Relaxed structures from a DFT study of Mo(CH3NCH2) adsorbed on Si-terminated tetragonal MoSi2(112)

They can include metastable forms and reference structures, such as a clean host or a free molecule. Learned potentials proposed many of the starting structures, and made any amorphous part.

A slab (C2H5Mo25NSi60), relaxed in rev-vdW-DF2 with the first 48 atoms held:
93
Lattice="12.8556 0 0 -3.222 9.6417 0 0 0 25" pbc="T T F"
Si 3.178 3.18 6
Si 9.606 3.18 6
Si -0.039 6.394 6
Si 6.389 6.394 6
Si 3.172 9.608 6
Si 9.6 9.608 6
Si 5.609 2.397 6.673
Si 12.036 2.397 6.673
Si 2.392 5.611 6.673
Si 8.82 5.611 6.673
Si -0.825 8.825 6.673
Si 5.603 8.825 6.673
Mo 1.581 1.583 7.321
Mo 8.009 1.583 7.321
Mo 4.793 4.797 7.321
Mo 11.22 4.797 7.321
Mo 1.576 8.011 7.321
Mo 8.004 8.011 7.321
Si 3.982 0.769 7.968
Si 10.41 0.769 7.968
Si 0.765 3.983 7.968
Si 7.193 3.983 7.968
Si 3.977 7.197 7.968
Si 10.404 7.197 7.968
Si 3.196 3.199 8.641
Si 9.624 3.199 8.641
Si -0.02 6.413 8.641
Si 6.407 6.413 8.641
Si 3.191 9.627 8.641
Si 9.619 9.627 8.641
Mo 5.597 2.385 9.289
Mo 12.024 2.385 9.289
Mo 2.38 5.599 9.289
Mo 8.808 5.599 9.289
Mo -0.836 8.813 9.289
Mo 5.591 8.813 9.289
Si 1.57 1.571 9.937
Si 7.997 1.571 9.937
Si 4.781 4.785 9.937
Si 11.209 4.785 9.937
Si 1.564 7.999 9.937
Si 7.992 7.999 9.937
Si 4 0.787 10.609
Si 10.428 0.787 10.609
Si 0.784 4.001 10.609
Si 7.212 4.001 10.609
Si 3.995 7.215 10.609
Si 10.423 7.215 10.609
Mo 3.187 9.617 11.238
Mo 3.196 3.19 11.279
Mo 9.614 3.189 11.307
Mo -0.031 6.403 11.261
Mo 6.399 6.416 11.273
Mo 9.62 9.611 11.259
Si 5.618 2.392 11.847
Si -0.823 8.829 11.845
Si 12.026 2.389 11.855
Si 2.395 5.612 11.856
Si 8.797 5.63 11.851
Si 5.607 8.812 11.885
Si 8.007 1.585 12.556
Si 1.585 1.571 12.737
Si 4.8 4.785 12.747
Si 11.243 4.792 12.695
Si 1.577 7.991 12.719
Si 8.004 8.002 12.749
Mo 4.027 0.802 13.179
Mo 10.465 0.785 13.175
Mo 0.798 4.025 13.167
Mo 7.212 3.997 13.173
Mo -2.407 7.239 13.17
Mo 4.014 7.221 13.163
Si 3.17 9.607 13.808
Si 3.182 3.173 13.874
Si -0.006 6.373 13.861
Si 6.428 6.37 13.869
Si 9.635 9.589 13.857
Si 9.589 3.078 14.026
Si -0.634 2.334 14.319
Si 9.068 5.486 14.286
Si -0.645 8.768 14.318
Si 5.657 2.42 14.431
Si 2.528 5.596 14.352
Si 5.732 8.793 14.419
Mo 8.015 1.456 15.046
N 6.188 2.099 16.158
H 7.35 3.885 16.412
H 4.903 0.461 16.497
C 7.324 2.811 16.622
C 5.501 1.18 17.075
H 7.633 2.533 17.639
H 6.233 0.632 17.689
H 4.83 1.752 17.737

A slab (C2H5Mo25NSi60), relaxed in rev-vdW-DF2 with the first 48 atoms held:
93
Lattice="12.8556 0 0 -3.222 9.6417 0 0 0 25" pbc="T T F"
Si 3.178 3.18 6
Si 9.606 3.18 6
Si -0.039 6.394 6
Si 6.389 6.394 6
Si 3.172 9.608 6
Si 9.6 9.608 6
Si 5.609 2.397 6.673
Si 12.036 2.397 6.673
Si 2.392 5.611 6.673
Si 8.82 5.611 6.673
Si -0.825 8.825 6.673
Si 5.603 8.825 6.673
Mo 1.581 1.583 7.321
Mo 8.009 1.583 7.321
Mo 4.793 4.797 7.321
Mo 11.22 4.797 7.321
Mo 1.576 8.011 7.321
Mo 8.004 8.011 7.321
Si 3.982 0.769 7.968
Si 10.41 0.769 7.968
Si 0.765 3.983 7.968
Si 7.193 3.983 7.968
Si 3.977 7.197 7.968
Si 10.404 7.197 7.968
Si 3.196 3.199 8.641
Si 9.624 3.199 8.641
Si -0.02 6.413 8.641
Si 6.407 6.413 8.641
Si 3.191 9.627 8.641
Si 9.619 9.627 8.641
Mo 5.597 2.385 9.289
Mo 12.024 2.385 9.289
Mo 2.38 5.599 9.289
Mo 8.808 5.599 9.289
Mo -0.836 8.813 9.289
Mo 5.591 8.813 9.289
Si 1.57 1.571 9.937
Si 7.997 1.571 9.937
Si 4.781 4.785 9.937
Si 11.209 4.785 9.937
Si 1.564 7.999 9.937
Si 7.992 7.999 9.937
Si 4 0.787 10.609
Si 10.428 0.787 10.609
Si 0.784 4.001 10.609
Si 7.212 4.001 10.609
Si 3.995 7.215 10.609
Si 10.423 7.215 10.609
Mo 9.614 3.191 11.232
Mo 3.198 3.185 11.253
Mo -0.03 6.407 11.296
Mo 6.406 6.408 11.273
Mo 3.182 9.616 11.258
Mo 9.608 9.638 11.271
Si 5.611 2.397 11.847
Si 12.037 2.4 11.85
Si 2.397 5.599 11.85
Si 5.616 8.82 11.847
Si 8.809 5.617 11.885
Si -0.838 8.823 11.851
Si 11.216 4.797 12.55
Si 1.573 1.593 12.744
Si 7.995 1.575 12.725
Si 1.572 8.015 12.715
Si 4.784 4.795 12.768
Si 8.01 8 12.765
Mo 4.02 0.807 13.169
Mo 10.443 0.802 13.176
Mo 0.788 4.008 13.175
Mo 7.226 4.003 13.16
Mo -2.414 7.229 13.172
Mo 4.014 7.24 13.173
Si 9.618 3.192 13.806
Si 3.167 3.204 13.851
Si 6.416 6.41 13.866
Si 3.158 9.623 13.854
Si 9.608 9.614 13.867
Si -0.088 6.385 14.014
Si 5.648 2.475 14.334
Si 2.37 5.74 14.303
Si -0.773 8.88 14.312
Si 5.584 8.971 14.321
Si 12.01 2.462 14.439
Si 8.887 5.57 14.434
Mo 11.131 4.756 15.056
N -0.97 3.021 16.185
H 1.126 3.11 16.406
H 9.811 2.695 16.629
C 10.631 3.415 16.731
C 0.223 3.149 17.032
H 0.213 4.108 17.577
H 10.709 3.85 17.736
H 0.246 2.325 17.764

A slab (C2H5Mo25NSi60), relaxed in rev-vdW-DF2 with the first 48 atoms held:
93
Lattice="12.8556 0 0 -3.222 9.6417 0 0 0 25" pbc="T T F"
Si 3.178 3.18 6
Si 9.606 3.18 6
Si -0.039 6.394 6
Si 6.389 6.394 6
Si 3.172 9.608 6
Si 9.6 9.608 6
Si 5.609 2.397 6.673
Si 12.036 2.397 6.673
Si 2.392 5.611 6.673
Si 8.82 5.611 6.673
Si -0.825 8.825 6.673
Si 5.603 8.825 6.673
Mo 1.581 1.583 7.321
Mo 8.009 1.583 7.321
Mo 4.793 4.797 7.321
Mo 11.22 4.797 7.321
Mo 1.576 8.011 7.321
Mo 8.004 8.011 7.321
Si 3.982 0.769 7.968
Si 10.41 0.769 7.968
Si 0.765 3.983 7.968
Si 7.193 3.983 7.968
Si 3.977 7.197 7.968
Si 10.404 7.197 7.968
Si 3.196 3.199 8.641
Si 9.624 3.199 8.641
Si -0.02 6.413 8.641
Si 6.407 6.413 8.641
Si 3.191 9.627 8.641
Si 9.619 9.627 8.641
Mo 5.597 2.385 9.289
Mo 12.024 2.385 9.289
Mo 2.38 5.599 9.289
Mo 8.808 5.599 9.289
Mo -0.836 8.813 9.289
Mo 5.591 8.813 9.289
Si 1.57 1.571 9.937
Si 7.997 1.571 9.937
Si 4.781 4.785 9.937
Si 11.209 4.785 9.937
Si 1.564 7.999 9.937
Si 7.992 7.999 9.937
Si 4 0.787 10.609
Si 10.428 0.787 10.609
Si 0.784 4.001 10.609
Si 7.212 4.001 10.609
Si 3.995 7.215 10.609
Si 10.423 7.215 10.609
Mo 9.619 3.19 11.244
Mo 3.198 3.185 11.254
Mo -0.026 6.405 11.297
Mo 6.408 6.406 11.268
Mo 3.179 9.618 11.256
Mo 9.612 9.631 11.272
Si 5.609 2.403 11.845
Si 2.392 5.6 11.85
Si 5.604 8.83 11.846
Si 12.041 2.384 11.873
Si 8.821 5.608 11.884
Si -0.844 8.835 11.853
Si 11.222 4.797 12.553
Si 8.011 1.573 12.728
Si 4.792 4.784 12.747
Si 1.592 8.01 12.696
Si 1.581 1.583 12.757
Si 8.02 7.987 12.763
Mo 4.025 0.808 13.171
Mo 10.435 0.795 13.157
Mo 0.822 4.009 13.164
Mo 7.224 4.017 13.17
Mo 4.01 7.241 13.16
Mo 10.435 7.208 13.188
Si 9.632 3.208 13.843
Si 3.211 3.177 13.855
Si 6.405 6.371 13.855
Si 3.198 9.586 13.853
Si 9.626 9.605 13.866
Si -0.002 6.333 14.009
Si 5.793 2.343 14.32
Si 2.521 5.602 14.315
Si -0.639 8.745 14.293
Si 5.733 8.812 14.325
Si -0.785 2.41 14.385
Si 8.884 5.598 14.534
Mo -1.566 4.727 15.068
C 8.873 5.674 16.462
N 10.262 5.276 16.65
H 8.685 6.699 16.841
H 8.159 4.984 16.954
H -0.925 5.234 17.94
C 10.865 5.524 17.948
H -2.058 6.595 18.216
H 10.36 4.937 18.736

A slab (C2H5Mo25NSi60), relaxed in rev-vdW-DF2 with the first 48 atoms held:
93
Lattice="12.8556 0 0 -3.222 9.6417 0 0 0 25" pbc="T T F"
Si 3.178 3.18 6
Si 9.606 3.18 6
Si -0.039 6.394 6
Si 6.389 6.394 6
Si 3.172 9.608 6
Si 9.6 9.608 6
Si 5.609 2.397 6.673
Si 12.036 2.397 6.673
Si 2.392 5.611 6.673
Si 8.82 5.611 6.673
Si -0.825 8.825 6.673
Si 5.603 8.825 6.673
Mo 1.581 1.583 7.321
Mo 8.009 1.583 7.321
Mo 4.793 4.797 7.321
Mo 11.22 4.797 7.321
Mo 1.576 8.011 7.321
Mo 8.004 8.011 7.321
Si 3.982 0.769 7.968
Si 10.41 0.769 7.968
Si 0.765 3.983 7.968
Si 7.193 3.983 7.968
Si 3.977 7.197 7.968
Si 10.404 7.197 7.968
Si 3.196 3.199 8.641
Si 9.624 3.199 8.641
Si -0.02 6.413 8.641
Si 6.407 6.413 8.641
Si 3.191 9.627 8.641
Si 9.619 9.627 8.641
Mo 5.597 2.385 9.289
Mo 12.024 2.385 9.289
Mo 2.38 5.599 9.289
Mo 8.808 5.599 9.289
Mo -0.836 8.813 9.289
Mo 5.591 8.813 9.289
Si 1.57 1.571 9.937
Si 7.997 1.571 9.937
Si 4.781 4.785 9.937
Si 11.209 4.785 9.937
Si 1.564 7.999 9.937
Si 7.992 7.999 9.937
Si 4 0.787 10.609
Si 10.428 0.787 10.609
Si 0.784 4.001 10.609
Si 7.212 4.001 10.609
Si 3.995 7.215 10.609
Si 10.423 7.215 10.609
Mo 9.602 9.616 11.23
Mo 3.186 3.196 11.3
Mo 9.622 3.192 11.27
Mo -0.033 6.423 11.278
Mo 6.396 6.4 11.258
Mo 3.194 9.612 11.261
Si 5.619 2.375 11.847
Si 8.835 5.605 11.846
Si 5.612 8.818 11.845
Si 12.023 2.406 11.875
Si 2.38 5.605 11.852
Si -0.828 8.828 11.854
Si 1.571 1.587 12.522
Si 4.793 4.819 12.684
Si 1.569 8.028 12.732
Si 7.982 8.005 12.729
Si 7.997 1.591 12.766
Si 11.225 4.788 12.775
Mo 3.997 0.804 13.166
Mo 10.448 0.792 13.165
Mo 0.8 4.011 13.178
Mo 7.229 4.027 13.17
Mo 4.013 7.231 13.17
Mo 10.437 7.232 13.173
Si 9.599 9.598 13.822
Si 6.346 0.002 13.873
Si 9.628 3.201 13.865
Si -0.035 6.418 13.876
Si 6.362 6.423 13.858
Si 3.075 3.138 14.079
Si 5.481 2.648 14.279
Si 2.411 5.702 14.31
Si 8.764 5.791 14.315
Si 5.545 9.001 14.319
Si -0.703 2.325 14.413
Si -0.861 8.925 14.42
Mo 1.515 1.461 15.145
C -1.11 9.324 16.545
H -1.703 8.403 16.699
H -0.083 9.23 16.928
N 1.415 0.871 16.989
H 9.433 9.575 17.98
C 0.516 0.765 18.118
H -0.043 1.704 18.223
H 1.081 0.58 19.048
